Relaxed crystal structures

NiGeO3 (R3c), relaxed in r2SCAN+U:
{"group": "R3c", "cell": {"a": 4.981, "c": 13.191}, "sites": [["Ni", "6a", 0, 0, 0], ["Ge", "6a", 0, 0, 0.2077], ["O", "18b", 0.0495, 0.3494, 0.2743]]}
